Relaxed structures: CdGaSbTe

In CdGaSbTe, one Ga atom in 7 was replaced by Al or Sn. All runs used one cell of 28 atoms, in which the atoms and the lattice relaxed.

Al substituting for Ga in CdGaSbTe (R3m), 1 in 7, relaxed in r2SCAN (VASP):
{"group": "R3", "cell": {"a": 11.767, "c": 22.33}, "sites": [["Al", "3a", 0, 0, 0.0688], ["Cd", "3a", 0, 0, 0.5719], ["Cd", "9b", 0.048, 0.2399, 0.2387], ["Cd", "9b", 0.1428, 0.7143, 0.5723], ["Ga", "9b", 0.0476, 0.2378, 0.7331], ["Ga", "9b", 0.1425, 0.7137, 0.0664], ["Sb", "3a", 0, 0, 0.6968], ["Sb", "9b", 0.0472, 0.238, 0.3636], ["Sb", "9b", 0.1429, 0.7144, 0.6972], ["Te", "3a", 0, 0, 0.1873], ["Te", "9b", 0.0476, 0.2377, 0.853], ["Te", "9b", 0.1426, 0.7138, 0.1862]]}

Al substituting for Ga in CdGaSbTe (R3m), 1 in 7, relaxed in PBEsol (VASP):
{"group": "R3", "cell": {"a": 11.706, "c": 22.139}, "sites": [["Al", "3a", 0, 0, 0.9314], ["Cd", "3a", 0, 0, 0.4285], ["Cd", "9b", 0.0477, 0.8095, 0.0948], ["Cd", "9b", 0.1415, 0.4268, 0.4283], ["Ga", "9b", 0.047, 0.8092, 0.6004], ["Ga", "9b", 0.1431, 0.429, 0.9335], ["Sb", "3a", 0, 0, 0.3034], ["Sb", "9b", 0.0479, 0.8093, 0.9698], ["Sb", "9b", 0.1425, 0.4286, 0.3032], ["Te", "3a", 0, 0, 0.8119], ["Te", "9b", 0.0472, 0.8093, 0.4799], ["Te", "9b", 0.1432, 0.4289, 0.8131]]}

Sn substituting for Ga in CdGaSbTe (R3m), 1 in 7, relaxed in r2SCAN (VASP):
{"group": "R3", "cell": {"a": 11.891, "c": 22.402}, "sites": [["Cd", "3a", 0, 0, 0.8566], ["Cd", "9b", 0.0493, 0.8085, 0.525], ["Cd", "9b", 0.1393, 0.4234, 0.8556], ["Ga", "9b", 0.0441, 0.811, 0.0291], ["Ga", "9b", 0.1426, 0.4333, 0.3612], ["Sb", "3a", 0, 0, 0.7314], ["Sb", "9b", 0.0523, 0.7961, 0.4002], ["Sb", "9b", 0.1408, 0.4291, 0.7311], ["Sn", "3a", 0, 0, 0.3628], ["Te", "3a", 0, 0, 0.2344], ["Te", "9b", 0.0482, 0.8111, 0.9093], ["Te", "9b", 0.144, 0.4288, 0.2412]]}

Sn substituting for Ga in CdGaSbTe (R3m), 1 in 7, relaxed in PBEsol (VASP):
{"group": "R3", "cell": {"a": 11.811, "c": 22.227}, "sites": [["Cd", "3a", 0, 0, 0.8568], ["Cd", "9b", 0.0494, 0.8091, 0.5252], ["Cd", "9b", 0.1396, 0.4235, 0.856], ["Ga", "9b", 0.0446, 0.8114, 0.029], ["Ga", "9b", 0.1424, 0.4333, 0.3611], ["Sb", "3a", 0, 0, 0.7318], ["Sb", "9b", 0.0523, 0.7964, 0.4005], ["Sb", "9b", 0.1412, 0.429, 0.7315], ["Sn", "3a", 0, 0, 0.363], ["Te", "3a", 0, 0, 0.2342], ["Te", "9b", 0.0479, 0.8109, 0.9087], ["Te", "9b", 0.144, 0.4285, 0.2407]]}
